Na2ZnGeTe4 (I-4)

Na2ZnGeTe4 was built from Ag2ZnGeTe4 (I-4; itself a constructed crystal) by replacing Ag by Na.

Method
Our DFT code relaxed the cell in r2SCAN, with our DFT code's soft PAW datasets, plane waves to 500 eV, Gaussian smearing of 0.02 eV. A copy was also relaxed with the hybrid HSE06 (our DFT code) and PBEsol (our DFT code).

Computing times, on virtual CPUs of a shared AMD EPYC server
Method | k-points | One run
r2SCAN (our DFT code) | 6×6×6 | 1.7 min on 1 CPU
PBEsol (our DFT code) | 6×6×6 | 66 s on 1 CPU
r2SCAN+rVV10 (VASP) | 6×6×6 | not given
SCAN+rVV10 (VASP) | 6×6×6 | not given
HSE06 (our DFT code) | 3×3×3 | 54 s on 2 CPUs
HISS+SOC (our DFT code) | 3×3×3 | 3.1 min on 6 CPUs
One run is the wall time to compute the 8-atom cell from scratch, at fixed geometry with those k-points, plus any analysis of its bands, orbitals and charges, which differs between methods. Semilocal runs correct the energies, forces and stresses of HSE06 (our DFT code) and HISS+SOC (our DFT code) for a coarse k-mesh, and a single run's time leaves them out.

The cell's proportions changed by 41% as it relaxed. Spin-orbit coupling is left out of the properties listed below, though the crystal holds Te. The HSE06 k-mesh is coarse, which can put its gap about 0.1 eV off.

Structure
The crystal is tetragonal (I-4). Its primitive cell in extended XYZ format, in Å:
8
Lattice="-3.603 5.1818 -3.603 3.603 5.1818 3.603 3.603 -5.1818 -3.603" pbc="T T T"
Zn 0 5.182 0
Ge 0 2.591 -3.603
Na 0 0 0
Na 3.603 2.591 0
Te 1.879 6.406 1.379
Te 2.224 -1.224 -1.724
Te 1.724 1.224 -4.982
Te 1.379 3.958 -1.879

Properties
Property | Method and value
Band gap (eV) | r2SCAN gives 1.34, HSE06 gives 1.91, PBEsol gives 0.94
Formation energy (eV/atom) | r2SCAN gives −0.598, HSE06 gives −0.595, PBEsol gives −0.432
Volume per atom (Å³) | r2SCAN gives 33.63, HSE06 gives 34.09, PBEsol gives 32.53
Harmonic-mean electron mass (m_e) | r2SCAN gives 1.102, HSE06 gives 1.050, PBEsol gives 1.178
Harmonic-mean hole mass (m_e) | r2SCAN gives 0.43, HSE06 gives 0.42, PBEsol gives 0.37
Highest TO phonon at Γ (cm⁻¹) | r2SCAN gives 226, PBEsol gives 226

In r2SCAN the gap is indirect; the valence edge is mainly Te p; the conduction edge is mainly Te p and Ge s.

Stability
At 0 K, r2SCAN finds no imaginary vibration at the zone centre, though PBEsol finds almost no stiffness against one strain.